Relaxed surfaces of IrCoB4 (Pmm2)

Miller indices refer to the conventional cell with roughly a = 3.0 Å, b = 4.5 Å, c = 3.9 Å. A slab's termination, or an adsorbate's site, needn't be the most stable one. Unless it was free, the lattice is the bulk crystal's, which may come from another functional.

A (110) slab (24 B, 6 Co and 6 Ir atoms), relaxed in r2SCAN:
36
Lattice="3.9138 0 0 0 5.4095 0 0 0 27.5065" pbc="T T F"
B 2.491 0.99 7.291
B 1.264 2.128 7.347
B 1.283 3.807 7.344
Ir 3.226 2.87 7.738
Co 0.596 0.271 7.808
B 2.469 4.895 7.942
B 1.402 5.342 9.578
B 2.532 2.559 9.683
Co 0.65 1.73 10.143
Ir 3.353 4.57 10.078
B 2.507 1.098 10.551
B 1.394 3.665 10.591
B 1.366 1.532 12.035
B 2.51 4.102 12.053
Ir 3.328 0.657 12.553
Co 0.661 3.471 12.562
B 2.493 2.678 12.96
B 1.378 5.302 13.053
B 1.378 3.005 14.443
B 2.493 0.22 14.536
Ir 3.328 2.241 14.943
Co 0.661 4.837 14.934
B 2.509 4.205 15.443
B 1.366 1.366 15.46
B 2.507 1.799 16.945
B 1.393 4.642 16.905
Co 0.65 1.167 17.352
Ir 3.353 3.736 17.418
B 2.532 0.338 17.813
B 1.402 2.964 17.918
B 2.468 3.411 19.554
Co 0.596 2.626 19.688
Ir 3.225 0.026 19.758
B 1.263 0.769 20.149
B 2.49 1.907 20.204
B 1.282 4.499 20.151
